Relaxed structures from a DFT study of one H2 molecule in amorphous sp²-bonded BN

They can include metastable forms, forms that only their symmetry keeps from distorting, and reference structures, such as a clean host or a free molecule. Many lattices were held, and may come from another functional. Learned potentials proposed many of the starting structures, and made any amorphous part.

A cell of the film with one added H2 (66 B, 2 H and 66 N atoms), relaxed in r2SCAN+rVV10:
134
Lattice="11.0227 0.1181 -0.1076 0.1156 10.664 0.1568 -0.1071 0.159 11.0106" pbc="T T T"
N 5.861 4.422 0.114
B 5.766 10.016 0.15
N 8.489 3.959 0.327
B 9.582 4.925 0.319
B 2.422 0.942 0.442
N 10.817 2.854 0.377
B 9.268 2.733 0.474
N 3.357 4.338 0.548
N 8.658 1.412 0.627
N 8.223 7.665 0.553
B 7.14 4.488 0.82
B 4.668 4.929 0.827
N 2.168 2.252 0.979
B 7.802 8.969 1.088
B 10.274 9.357 1.051
B 3.567 9.526 1.214
N 6.397 9.356 1.267
B 0.759 2.113 1.366
N 8.908 9.751 1.397
B 2.78 3.454 1.53
N 9.722 5.778 1.515
B 8.833 6.989 1.637
N 2.534 10.48 1.569
B 8.874 0.441 1.714
N 4.825 6.01 1.717
N 4.132 8.379 1.925
N 7.183 5.268 2.022
B 5.587 8.472 2.077
N 0.37 9.406 2.06
B 6.135 6.239 2.247
B 3.834 6.965 2.248
B 1.205 10.566 2.197
N 0.498 1.205 2.445
B 10.98 5.832 2.383
B 8.501 5.532 2.733
N 0.527 6.981 2.82
B 11.079 8.505 2.908
N 2.725 3.66 3.007
N 8.638 7.038 3.041
N 6.266 7.52 2.973
N 9.32 0.501 3.1
N 0.27 4.378 3.053
B 10.391 1.469 3.258
N 2.959 6.512 3.286
B 10.099 3.851 3.529
B 1.486 3.802 3.706
N 8.866 4.529 3.724
B 1.719 7.092 3.662
B 7.526 7.604 3.721
B 3.696 3.686 4.095
N 10.276 2.549 4.211
N 10.482 8.927 4.176
H 3.673 9.818 4.225
B 9.571 10.052 4.279
B 3.774 6.096 4.433
N 4.49 4.847 4.486
H 3.891 10.283 4.773
N 1.562 7.781 4.897
N 3.596 2.657 5.145
N 1.362 3.47 5.169
B 8.726 4.814 5.151
N 7.599 7.944 5.152
B 0.204 8.115 5.312
B 0.061 2.945 5.428
N 8.804 10.165 5.518
B 5.355 4.6 5.633
N 3.748 6.941 5.601
B 4.819 2.243 5.749
N 5.866 3.224 5.743
N 9.259 6.091 5.676
B 7.691 9.279 5.764
B 2.599 7.742 5.88
B 7.202 2.811 5.995
B 2.508 3.004 6.015
N 8.198 3.85 6.063
B 8.109 6.951 6.064
N 7.431 1.401 6.24
B 8.681 0.66 6.27
B 6.307 0.465 6.366
N 4.938 0.92 6.35
N 10.514 3.131 6.639
N 5.588 5.645 6.602
B 4.784 6.862 6.584
N 10.968 7.795 6.552
B 10.265 6.491 6.665
N 6.687 9.718 6.698
B 9.233 3.608 7.048
N 2.38 8.363 7.2
N 9.778 0.807 7.267
B 10.692 1.916 7.416
N 7.55 6.744 7.448
N 2.69 3.013 7.483
N 4.867 8.046 7.484
B 6.645 5.606 7.636
B 1.028 8.035 7.645
B 4.371 0.681 7.688
B 3.683 8.844 7.749
B 6.151 8.752 7.681
N 10.523 5.862 7.938
B 3.941 3.036 8.339
N 3.875 10.189 8.428
N 0.701 1.843 8.473
B 1.617 2.982 8.511
N 9.021 3.831 8.465
N 4.737 1.838 8.599
B 7.939 7.567 8.604
B 9.886 10.809 8.732
N 6.611 4.632 8.756
B 9.928 4.892 8.815
B 10.504 7.001 8.854
N 7.056 8.693 8.869
B 7.647 3.637 8.995
N 0.565 7.873 9.031
B 1.031 0.71 9.257
B 5.986 1.607 9.323
N 4.107 4.161 9.255
N 9.152 7.362 9.332
B 7.448 10.002 9.406
N 7.202 2.33 9.493
N 0.166 10.343 9.454
N 8.651 10.701 9.479
N 1.606 3.792 9.715
B 5.476 4.429 9.701
B 0.174 8.946 9.893
B 3.499 10.531 9.856
N 6.374 0.27 10.027
N 2.268 0.675 10.039
B 2.95 4.192 10.164
N 10.431 5.102 10.227
B 7.883 1.173 10.261
B 0.32 3.859 10.535
B 9.196 7.987 10.59
N 10.367 8.713 10.916
N 4.252 10.088 11.018

A cell of the film with one added H2 (66 B, 2 H and 66 N atoms), relaxed in r2SCAN+rVV10:
134
Lattice="11.0227 0.1181 -0.1076 0.1156 10.664 0.1568 -0.1071 0.159 11.0106" pbc="T T T"
N 5.823 4.49 0.129
B 5.719 10.088 0.147
N 8.454 4.031 0.313
B 9.549 4.996 0.304
N 10.78 2.929 0.367
B 2.379 1.004 0.45
B 9.232 2.805 0.462
N 8.185 7.737 0.544
N 8.621 1.484 0.614
N 3.322 4.407 0.562
B 7.112 4.561 0.815
B 4.634 4.994 0.849
N 2.131 2.32 0.971
B 10.231 9.431 1.036
B 7.763 9.042 1.078
B 3.532 9.594 1.236
N 6.36 9.434 1.259
B 0.721 2.184 1.354
N 8.868 9.824 1.387
B 2.747 3.511 1.535
N 9.7 5.85 1.5
B 8.811 7.066 1.622
N 2.502 10.549 1.59
B 8.834 0.515 1.702
N 4.799 6.07 1.75
N 4.104 8.447 1.947
N 7.17 5.349 2.009
N 0.327 9.479 2.044
B 5.56 8.55 2.078
B 6.12 6.323 2.237
B 1.164 10.636 2.193
B 3.807 7.032 2.277
N 0.454 1.275 2.429
B 10.961 5.909 2.368
B 8.503 5.604 2.714
N 0.493 7.062 2.819
B 11.032 8.583 2.897
N 2.692 3.706 3.008
N 0.258 4.457 3.031
N 8.631 7.113 3.027
N 6.262 7.605 2.957
N 9.274 0.585 3.09
B 10.353 1.544 3.248
N 2.915 6.575 3.3
B 10.096 3.924 3.509
B 1.46 3.882 3.701
N 8.867 4.592 3.704
B 1.682 7.186 3.659
B 7.522 7.686 3.706
B 3.623 3.712 4.126
N 10.265 2.624 4.2
H 6.763 5.219 4.23
N 10.43 9.01 4.161
B 9.523 10.138 4.269
B 3.69 6.152 4.472
N 4.345 4.881 4.587
H 6.671 5.789 4.701
N 1.53 7.91 4.877
N 3.525 2.647 5.14
B 8.674 4.862 5.133
N 7.585 8.019 5.142
N 1.33 3.57 5.172
B 0.161 8.207 5.296
B 0.032 3.029 5.423
N 8.76 10.252 5.511
N 3.69 7.03 5.615
B 5.218 4.64 5.735
N 9.201 6.138 5.678
B 4.745 2.262 5.769
N 5.764 3.277 5.821
B 7.662 9.348 5.762
B 2.552 7.851 5.873
B 7.117 2.872 6.028
B 2.462 3.058 6.017
N 8.132 3.898 6.05
B 8.065 7.015 6.063
B 8.625 0.742 6.268
N 7.361 1.46 6.253
B 6.252 0.504 6.375
N 4.876 0.936 6.356
N 10.926 7.857 6.525
N 10.473 3.214 6.63
B 10.222 6.552 6.644
B 4.698 6.932 6.626
N 5.464 5.698 6.689
N 6.655 9.761 6.702
B 9.179 3.672 7.028
N 2.323 8.458 7.195
N 9.726 0.897 7.262
B 10.648 2 7.41
N 7.472 6.82 7.437
N 2.652 3.087 7.485
N 4.804 8.123 7.507
B 0.975 8.111 7.628
B 4.32 0.732 7.701
B 6.569 5.676 7.664
B 6.107 8.8 7.685
B 3.623 8.923 7.765
N 10.482 5.932 7.921
B 3.902 3.098 8.344
N 8.974 3.903 8.447
N 3.814 10.256 8.45
N 0.659 1.921 8.469
B 1.579 3.059 8.511
N 4.693 1.899 8.598
B 7.887 7.633 8.599
B 9.835 10.887 8.72
N 6.572 4.704 8.777
B 9.887 4.96 8.796
B 10.456 7.07 8.836
N 7.006 8.754 8.879
B 7.608 3.707 8.996
N 0.51 7.948 9.011
B 0.981 0.784 9.253
B 5.943 1.673 9.318
N 4.071 4.215 9.27
N 9.104 7.426 9.318
B 7.399 10.068 9.405
N 0.115 10.419 9.437
N 7.159 2.398 9.487
N 8.602 10.769 9.469
N 1.572 3.865 9.718
B 5.436 4.49 9.718
B 0.123 9.021 9.875
B 3.442 10.593 9.873
N 6.326 0.338 10.02
N 2.208 0.732 10.052
B 2.916 4.257 10.176
N 10.391 5.172 10.208
B 7.843 1.243 10.251
B 0.282 3.933 10.526
B 9.152 8.057 10.574
N 10.322 8.786 10.899
N 4.205 10.156 11.031

A cell of the film with one added H2 (66 B, 2 H and 66 N atoms), relaxed in r2SCAN+rVV10:
134
Lattice="10.7095 0.0371 0.2202 0.0365 11.1966 -0.1122 0.2202 -0.1127 10.8775" pbc="T T T"
N 2.171 4.267 0.02
N 4.502 5.292 0.054
N 5.904 3.212 0.169
N 3.975 1.591 0.264
N 2.653 7.016 0.323
N 6.741 0.844 0.411
B 6.995 2.301 0.49
B 9.311 7.523 0.482
B 9.752 3.075 0.574
B 5.713 4.599 0.602
B 3.445 8.184 0.556
N 10.305 1.644 0.845
N 8.216 2.951 0.835
B 3.53 5.982 0.909
N 5.859 9.746 0.861
B 9.82 9.854 0.893
N 8.54 6.463 1.209
B 2.264 3.548 1.257
N 10.114 8.453 1.255
B 6.593 10.995 1.275
B 0.693 1.57 1.492
B 3.806 1.926 1.659
N 6.501 5.069 1.747
B 5.588 8.568 1.72
N 9.761 4.205 1.843
B 7.166 6.392 1.762
N 4.195 8.161 1.808
N 3.588 3.375 1.883
B 9.599 5.712 1.881
N 1.169 2.907 1.985
B 8.39 3.554 2.064
N 9.653 10.639 2.111
N 1.198 0.384 2.187
N 3.606 5.781 2.36
N 6.533 7.582 2.405
B 0.131 3.738 2.498
B 10.694 7.941 2.543
N 7.224 11.13 2.604
B 4.084 4.424 2.687
N 10.553 6.476 2.696
N 3.642 1.02 2.761
B 3.704 7.141 2.805
B 8.442 10.394 2.849
B 10.73 11.058 2.9
B 2.42 0.294 2.992
B 6.45 4.182 2.977
N 7.656 3.459 3.324
N 0.898 8.53 3.326
N 5.196 4.05 3.608
B 0.322 5.771 3.681
B 5.998 7.686 3.783
B 6.772 0.553 3.944
B 1.099 9.892 3.905
B 4.355 1.266 4.036
N 10.785 4.378 4.002
N 8.541 9.582 4.046
N 2.381 10.613 4.025
B 1.712 7.566 4.101
N 3.141 7.595 4.096
N 6.125 9.058 4.266
N 5.395 0.305 4.41
N 10.677 10.819 4.384
B 8.09 2.687 4.53
N 1.075 6.431 4.736
N 5.302 6.768 4.668
B 5.208 10.084 4.675
N 7.763 1.324 4.841
B 7.472 8.992 4.781
B 4.671 3.598 4.899
B 9.441 10.292 4.9
N 3.961 2.349 4.964
B 4.027 7.319 5.142
B 10.272 4.087 5.287
B 3.06 10.788 5.297
B 5.747 5.676 5.463
N 4.106 9.833 5.535
N 8.88 3.486 5.57
N 7.183 5.737 5.785
B 1.402 5.571 5.903
N 4.757 4.597 5.965
N 0.389 4.581 6.094
N 7.787 8.354 6.088
B 8.222 0.772 6.223
B 3.26 1.981 6.185
N 8.836 10.615 6.213
B 7.881 4.562 6.259
H 0.653 8.554 6.367
N 2.889 0.587 6.455
B 7.615 6.991 6.578
N 3.791 7.652 6.558
B 3.822 9.075 6.71
H 0.878 9.177 6.717
B 3.511 4.445 6.758
N 2.514 5.574 6.913
B 8.416 9.387 6.941
N 3.151 3.031 7.185
B 8.908 2.958 7.193
N 8.241 1.642 7.35
B 2.97 6.896 7.438
N 8.053 4.199 7.594
B 10.653 4.353 7.641
B 3.213 0.045 7.791
N 10.275 3.015 7.847
N 8.084 6.734 7.929
N 3.372 9.771 7.903
B 8.642 5.406 8.102
N 8.797 9.071 8.324
N 10.052 5.421 8.414
B 3.469 2.472 8.482
B 8.528 1.035 8.619
B 8.779 7.713 8.747
N 3.434 1.031 8.811
N 2.702 7.495 8.763
N 7.769 11.084 8.925
B 3.325 8.831 9.045
B 10.258 2.688 9.221
B 8.836 10.125 9.321
N 4.218 3.304 9.398
B 10.488 6.259 9.44
N 9.547 1.451 9.53
N 5.357 10.858 9.65
N 1.047 5.85 9.835
B 2.196 6.754 9.926
N 9.588 7.312 9.905
B 6.676 0.14 9.974
B 4.222 0.618 9.96
B 1.098 4.471 10.236
N 10.717 3.538 10.289
B 3.76 4.339 10.26
N 3.905 9.044 10.393
B 4.885 2.615 10.503
N 9.686 10.406 10.517
B 5.119 9.825 10.612
B 9.895 0.688 10.715

A cell of the film with one added H2 (66 B, 2 H and 66 N atoms), relaxed in r2SCAN+rVV10:
134
Lattice="10.7095 0.0371 0.2202 0.0365 11.1966 -0.1122 0.2202 -0.1127 10.8775" pbc="T T T"
N 2.168 4.291 0.032
N 4.5 5.318 0.066
N 5.901 3.237 0.181
N 3.973 1.616 0.277
N 2.651 7.042 0.335
N 6.739 0.87 0.423
B 6.993 2.327 0.502
B 9.309 7.549 0.492
B 9.75 3.102 0.585
B 5.71 4.624 0.614
B 3.444 8.21 0.569
N 8.213 2.977 0.846
N 10.303 1.671 0.856
B 3.528 6.007 0.922
N 5.859 9.771 0.873
B 9.818 9.88 0.904
N 8.538 6.488 1.218
B 2.262 3.573 1.269
N 10.111 8.479 1.266
B 6.591 11.021 1.286
B 0.691 1.596 1.504
B 3.803 1.951 1.672
B 5.588 8.593 1.732
N 6.499 5.095 1.759
B 7.164 6.418 1.773
N 4.194 8.186 1.82
N 3.586 3.4 1.895
N 9.759 4.23 1.852
B 9.597 5.738 1.89
N 1.167 2.932 1.998
B 8.388 3.58 2.075
N 9.65 10.665 2.123
N 1.195 0.41 2.199
N 3.604 5.806 2.371
N 6.532 7.608 2.417
B 0.128 3.764 2.509
B 10.691 7.967 2.554
N 7.221 11.156 2.617
B 4.082 4.449 2.699
N 10.549 6.501 2.706
N 3.638 1.045 2.773
B 3.702 7.166 2.817
B 8.439 10.42 2.861
B 10.726 11.085 2.912
B 2.416 0.319 3.005
B 6.447 4.208 2.989
N 7.654 3.485 3.336
N 0.893 8.555 3.338
N 5.194 4.076 3.621
B 0.318 5.796 3.692
B 5.996 7.711 3.795
B 1.095 9.916 3.918
B 6.768 0.578 3.957
B 4.352 1.292 4.048
N 10.778 4.403 4.012
N 2.377 10.638 4.037
B 1.708 7.591 4.111
N 3.137 7.62 4.106
N 8.538 9.608 4.058
N 6.122 9.083 4.277
N 5.392 0.331 4.423
N 10.674 10.844 4.396
B 8.087 2.714 4.541
N 1.072 6.455 4.746
N 5.298 6.793 4.68
B 5.205 10.109 4.688
B 7.469 9.018 4.792
N 7.759 1.351 4.853
B 4.669 3.623 4.911
B 9.437 10.317 4.912
N 3.959 2.374 4.976
B 4.022 7.344 5.153
B 10.269 4.111 5.298
B 3.056 10.811 5.309
B 5.743 5.702 5.475
N 4.104 9.857 5.546
N 8.877 3.512 5.582
N 7.178 5.763 5.798
B 1.4 5.594 5.912
N 4.753 4.622 5.977
N 0.389 4.602 6.103
N 7.784 8.379 6.1
B 8.218 0.798 6.235
B 3.258 2.006 6.197
N 8.832 10.641 6.225
B 7.878 4.588 6.271
H 0.635 8.543 6.425
N 2.887 0.611 6.467
B 7.613 7.017 6.59
N 3.784 7.677 6.569
B 3.819 9.1 6.722
H 0.802 9.208 6.726
B 3.507 4.47 6.77
N 2.51 5.599 6.925
B 8.413 9.413 6.952
B 8.906 2.984 7.204
N 3.148 3.056 7.197
N 8.238 1.669 7.361
B 2.966 6.921 7.45
N 8.053 4.226 7.606
B 10.654 4.377 7.65
B 3.213 0.069 7.803
N 10.273 3.04 7.858
N 8.086 6.76 7.938
N 3.373 9.797 7.916
B 8.644 5.432 8.111
N 8.794 9.097 8.336
N 10.055 5.448 8.421
B 3.467 2.497 8.494
B 8.526 1.061 8.631
N 3.432 1.057 8.823
N 2.7 7.52 8.775
B 8.78 7.739 8.757
N 7.767 11.11 8.936
B 3.324 8.857 9.056
B 10.256 2.714 9.232
B 8.835 10.151 9.332
N 4.216 3.33 9.41
B 10.489 6.284 9.45
N 9.545 1.477 9.541
N 5.356 10.884 9.662
N 1.047 5.875 9.846
B 2.195 6.78 9.938
N 9.589 7.338 9.915
B 6.675 0.166 9.986
B 4.22 0.643 9.972
B 1.097 4.497 10.248
N 10.715 3.564 10.299
B 3.757 4.364 10.272
N 3.904 9.07 10.406
B 4.882 2.64 10.515
N 9.685 10.432 10.528
B 5.118 9.85 10.624
B 9.893 0.715 10.727

A cell of the film with one added H2 (66 B, 2 H and 66 N atoms), relaxed in r2SCAN+rVV10:
134
Lattice="10.7095 0.0371 0.2202 0.0365 11.1966 -0.1122 0.2202 -0.1127 10.8775" pbc="T T T"
N 2.173 4.269 0.019
N 4.505 5.292 0.051
N 5.906 3.21 0.168
N 3.979 1.588 0.266
N 2.655 7.017 0.319
N 6.748 0.842 0.406
B 6.999 2.3 0.487
B 9.307 7.528 0.482
B 9.755 3.076 0.572
B 5.715 4.598 0.6
B 3.448 8.184 0.551
N 10.308 1.647 0.847
N 8.219 2.952 0.83
B 3.531 5.982 0.906
N 5.864 9.744 0.856
B 9.826 9.856 0.888
N 8.539 6.468 1.209
N 10.119 8.456 1.247
B 2.265 3.554 1.257
B 6.598 10.993 1.269
B 0.692 1.578 1.499
B 3.808 1.928 1.66
N 6.504 5.067 1.744
B 5.59 8.568 1.716
N 9.759 4.211 1.84
B 7.165 6.392 1.759
N 4.197 8.163 1.803
N 3.589 3.377 1.882
B 9.598 5.718 1.878
N 1.168 2.918 1.989
B 8.39 3.557 2.059
N 9.658 10.639 2.109
N 1.198 0.394 2.198
N 3.608 5.782 2.356
N 6.531 7.58 2.402
B 0.128 3.751 2.501
B 10.703 7.944 2.53
N 7.228 11.126 2.6
B 4.086 4.427 2.686
N 10.554 6.483 2.689
N 3.643 1.025 2.765
B 3.707 7.143 2.801
B 8.445 10.389 2.844
B 10.735 11.051 2.9
B 2.423 0.3 2.998
B 6.452 4.182 2.975
N 7.657 3.457 3.32
N 0.918 8.526 3.303
N 5.198 4.055 3.608
B 0.315 5.787 3.681
B 5.999 7.684 3.78
B 6.778 0.549 3.94
B 1.115 9.878 3.893
B 4.364 1.267 4.037
N 10.775 4.399 4.002
N 8.543 9.57 4.037
N 2.39 10.61 4.025
B 1.719 7.568 4.093
N 3.148 7.595 4.092
N 6.128 9.056 4.261
N 5.402 0.303 4.407
N 10.685 10.786 4.381
B 8.092 2.687 4.526
H 1.091 2.267 4.741
N 1.072 6.447 4.736
N 5.304 6.768 4.669
B 5.213 10.081 4.673
N 7.771 1.321 4.835
B 7.473 8.986 4.776
B 4.676 3.601 4.9
B 9.444 10.273 4.892
N 3.976 2.349 4.968
H 0.744 1.678 5.05
B 4.029 7.317 5.141
B 10.262 4.102 5.286
B 3.07 10.785 5.297
B 5.746 5.677 5.465
N 4.114 9.828 5.533
N 8.876 3.488 5.568
N 7.182 5.736 5.787
B 1.387 5.587 5.906
N 4.753 4.601 5.966
N 0.361 4.615 6.098
N 7.789 8.35 6.085
B 8.231 0.767 6.216
B 3.273 1.98 6.186
N 8.842 10.608 6.203
B 7.878 4.559 6.259
N 2.908 0.585 6.455
B 7.613 6.989 6.579
N 3.788 7.648 6.556
B 3.823 9.072 6.708
B 3.505 4.447 6.757
N 2.506 5.574 6.912
B 8.426 9.382 6.933
N 3.152 3.031 7.184
B 8.911 2.956 7.19
N 8.252 1.636 7.344
B 2.965 6.895 7.437
N 8.05 4.195 7.594
B 10.642 4.361 7.644
B 3.223 0.042 7.79
N 10.279 3.018 7.843
N 8.079 6.734 7.931
N 3.374 9.769 7.9
B 8.631 5.402 8.11
N 8.817 9.069 8.314
N 10.037 5.415 8.433
B 3.47 2.47 8.482
B 8.536 1.03 8.615
B 8.781 7.712 8.743
N 3.437 1.03 8.811
N 2.696 7.496 8.761
N 7.778 11.077 8.92
B 3.325 8.831 9.041
B 10.263 2.688 9.217
B 8.85 10.123 9.314
N 4.22 3.302 9.399
B 10.481 6.259 9.448
N 9.553 1.451 9.527
N 5.363 10.858 9.645
N 1.043 5.853 9.838
B 2.193 6.756 9.925
N 9.582 7.316 9.907
B 6.684 0.137 9.969
B 4.227 0.616 9.96
B 1.1 4.473 10.235
N 10.724 3.534 10.287
B 3.763 4.339 10.258
N 3.909 9.043 10.387
B 4.887 2.613 10.503
N 9.695 10.408 10.512
B 5.124 9.823 10.605
B 9.901 0.69 10.714

A cell of the film with one added H2 (66 B, 2 H and 66 N atoms), relaxed in r2SCAN+rVV10:
134
Lattice="10.7095 0.0371 0.2202 0.0365 11.1966 -0.1122 0.2202 -0.1127 10.8775" pbc="T T T"
N 2.174 4.272 0.021
N 4.505 5.291 0.049
N 5.905 3.211 0.158
N 3.976 1.591 0.265
N 2.658 7.019 0.318
N 6.745 0.843 0.398
B 6.996 2.3 0.482
B 9.302 7.519 0.485
B 3.444 8.191 0.549
B 9.75 3.073 0.576
B 5.712 4.595 0.601
N 10.301 1.643 0.85
N 8.214 2.952 0.834
N 5.86 9.746 0.845
B 3.535 5.984 0.905
B 9.821 9.849 0.883
N 8.534 6.462 1.22
N 10.116 8.448 1.247
B 2.268 3.55 1.255
B 6.596 10.994 1.261
B 0.693 1.571 1.491
B 3.807 1.929 1.658
B 5.585 8.572 1.712
N 9.757 4.204 1.849
N 6.496 5.062 1.752
B 7.158 6.388 1.768
N 4.191 8.171 1.801
N 3.592 3.38 1.882
B 9.596 5.711 1.887
N 1.172 2.908 1.98
B 8.388 3.551 2.065
N 9.655 10.634 2.103
N 1.199 0.385 2.185
N 3.615 5.787 2.356
N 6.519 7.579 2.407
B 0.136 3.74 2.497
B 10.7 7.941 2.535
N 7.225 11.122 2.595
B 4.087 4.428 2.688
N 10.556 6.477 2.694
N 3.642 1.024 2.76
B 3.708 7.149 2.799
B 8.442 10.382 2.837
B 10.731 11.052 2.891
B 2.422 0.297 2.99
B 6.447 4.174 2.983
N 7.654 3.45 3.326
N 0.913 8.53 3.311
N 5.193 4.046 3.616
B 0.332 5.778 3.679
N 0.094 4.347 3.778
B 5.991 7.684 3.788
B 6.777 0.548 3.936
B 1.106 9.889 3.893
B 4.351 1.272 4.037
N 8.541 9.557 4.026
N 2.383 10.616 4.024
B 1.723 7.572 4.096
N 3.153 7.602 4.094
N 6.119 9.059 4.271
N 5.4 0.313 4.405
N 10.676 10.802 4.374
B 8.103 2.677 4.526
N 1.083 6.443 4.733
N 5.307 6.764 4.685
B 5.208 10.093 4.678
N 7.78 1.312 4.833
B 7.471 8.977 4.773
B 4.659 3.593 4.904
B 9.442 10.264 4.881
N 3.938 2.349 4.965
B 4.031 7.321 5.147
B 10.284 4.094 5.281
B 3.052 10.797 5.301
B 5.746 5.663 5.471
N 4.108 9.853 5.543
N 8.902 3.477 5.56
N 7.184 5.712 5.786
B 1.403 5.584 5.902
N 4.748 4.588 5.973
N 0.387 4.599 6.091
N 7.791 8.329 6.077
B 8.262 0.754 6.204
B 3.235 1.985 6.188
N 8.84 10.584 6.193
B 7.893 4.541 6.255
N 2.86 0.593 6.461
B 7.616 6.97 6.573
N 3.78 7.664 6.557
B 3.807 9.088 6.71
B 3.499 4.444 6.765
N 2.512 5.581 6.916
B 8.421 9.364 6.927
H 5.547 1.27 7.184
B 8.957 2.946 7.181
N 3.126 3.033 7.191
N 8.327 1.62 7.326
H 5.797 1.95 7.358
B 2.964 6.904 7.439
N 8.077 4.176 7.588
B 10.671 4.36 7.643
B 3.169 0.05 7.799
N 10.318 3.017 7.85
N 8.08 6.717 7.927
N 3.341 9.778 7.902
B 8.648 5.392 8.1
N 8.796 9.059 8.316
N 10.056 5.419 8.418
B 3.438 2.469 8.49
B 8.563 1.025 8.606
B 8.771 7.701 8.745
N 3.383 1.03 8.829
N 2.688 7.501 8.762
N 7.776 11.087 8.909
B 3.308 8.838 9.041
B 10.278 2.687 9.224
B 8.837 10.12 9.31
N 4.209 3.299 9.395
B 10.482 6.258 9.446
N 9.563 1.451 9.53
N 5.352 10.869 9.634
N 1.042 5.855 9.844
B 2.192 6.757 9.927
N 9.573 7.305 9.909
B 6.678 0.146 9.956
B 4.204 0.619 9.958
B 1.099 4.476 10.243
N 10.722 3.538 10.296
B 3.761 4.339 10.258
N 3.9 9.052 10.385
B 4.884 2.612 10.496
N 9.685 10.402 10.509
B 5.117 9.832 10.597
B 9.897 0.686 10.716

A cell of the film with one added H2 (66 B, 2 H and 66 N atoms), relaxed in r2SCAN+rVV10:
134
Lattice="10.7095 0.0371 0.2202 0.0365 11.1966 -0.1122 0.2202 -0.1127 10.8775" pbc="T T T"
N 2.172 4.2 0.007
N 4.498 5.228 0.045
N 5.909 3.158 0.147
N 3.977 1.544 0.245
N 2.66 6.961 0.306
N 6.74 0.788 0.382
B 6.999 2.244 0.466
B 9.319 7.467 0.452
B 3.424 8.146 0.55
B 9.752 3.016 0.552
B 5.715 4.541 0.588
N 10.306 1.586 0.823
N 8.218 2.894 0.816
N 5.836 9.705 0.85
B 3.533 5.929 0.898
B 9.824 9.798 0.867
B 2.266 3.489 1.246
N 8.54 6.414 1.183
N 10.121 8.398 1.228
B 6.583 10.946 1.252
B 0.694 1.512 1.47
B 3.81 1.875 1.642
N 6.506 5.017 1.728
B 7.165 6.345 1.737
B 5.575 8.523 1.705
N 9.763 4.155 1.818
N 4.181 8.116 1.799
N 3.589 3.322 1.876
B 9.598 5.661 1.859
N 1.167 2.848 1.969
B 8.392 3.502 2.042
N 9.657 10.586 2.084
N 1.205 0.326 2.161
N 3.609 5.73 2.347
N 6.525 7.532 2.381
B 0.131 3.686 2.477
B 10.695 7.888 2.521
N 7.223 11.085 2.578
N 3.646 0.966 2.741
B 4.088 4.373 2.675
N 10.548 6.425 2.679
B 3.699 7.091 2.794
B 8.442 10.35 2.819
B 10.736 11.001 2.872
B 2.426 0.238 2.969
B 6.456 4.133 2.96
N 7.661 3.408 3.304
N 0.901 8.474 3.305
N 5.203 4.003 3.593
B 0.314 5.721 3.667
B 5.996 7.636 3.762
B 6.772 0.501 3.922
B 1.105 9.836 3.879
B 4.358 1.216 4.018
N 10.785 4.328 3.979
N 8.54 9.538 4.014
N 2.387 10.557 4.003
B 1.706 7.512 4.091
N 3.136 7.537 4.088
N 6.123 9.01 4.242
N 5.397 0.254 4.393
N 10.683 10.762 4.357
B 8.096 2.632 4.506
N 1.064 6.381 4.728
N 5.304 6.721 4.656
B 5.208 10.034 4.66
N 7.765 1.271 4.817
B 7.473 8.946 4.75
N 3.965 2.3 4.945
B 4.678 3.548 4.883
B 9.443 10.242 4.867
B 4.027 7.269 5.132
B 10.285 4.02 5.266
B 3.061 10.738 5.278
B 5.753 5.625 5.444
N 8.89 3.425 5.548
N 4.108 9.785 5.522
N 7.193 5.681 5.755
N 4.763 4.547 5.949
B 1.406 5.513 5.886
N 0.414 4.5 6.07
N 7.797 8.305 6.053
B 8.223 0.717 6.198
B 3.262 1.932 6.164
B 7.892 4.506 6.233
N 8.844 10.564 6.182
N 2.886 0.539 6.434
B 7.647 6.937 6.532
N 3.789 7.605 6.547
B 3.515 4.396 6.741
B 3.816 9.029 6.698
N 2.518 5.525 6.896
B 8.435 9.333 6.905
B 8.912 2.895 7.171
N 3.153 2.982 7.165
N 8.234 1.584 7.329
B 2.969 6.848 7.426
N 8.068 4.145 7.569
B 10.677 4.275 7.616
B 3.202 -0.002 7.772
N 10.279 2.942 7.824
N 8.156 6.68 7.862
N 3.354 9.725 7.888
B 8.68 5.346 8.06
N 8.833 9.018 8.286
N 10.085 5.347 8.389
B 3.469 2.422 8.461
B 8.518 0.973 8.598
B 8.83 7.657 8.698
N 3.427 0.983 8.792
N 2.696 7.448 8.752
N 7.764 11.012 8.899
B 3.3 8.794 9.037
B 10.254 2.625 9.2
B 8.844 10.066 9.291
N 4.223 3.254 9.375
B 10.507 6.189 9.416
H 6.197 7.517 9.394
N 9.533 1.394 9.512
N 5.348 10.802 9.63
H 5.761 7.003 9.716
N 1.059 5.785 9.822
B 6.671 0.076 9.949
B 4.216 0.568 9.94
B 2.2 6.697 9.912
N 9.607 7.247 9.873
B 3.758 4.277 10.248
B 1.103 4.405 10.219
N 10.719 3.475 10.266
N 3.857 9.025 10.396
B 4.889 2.563 10.479
N 9.686 10.348 10.492
B 5.089 9.785 10.606
B 9.89 0.63 10.694
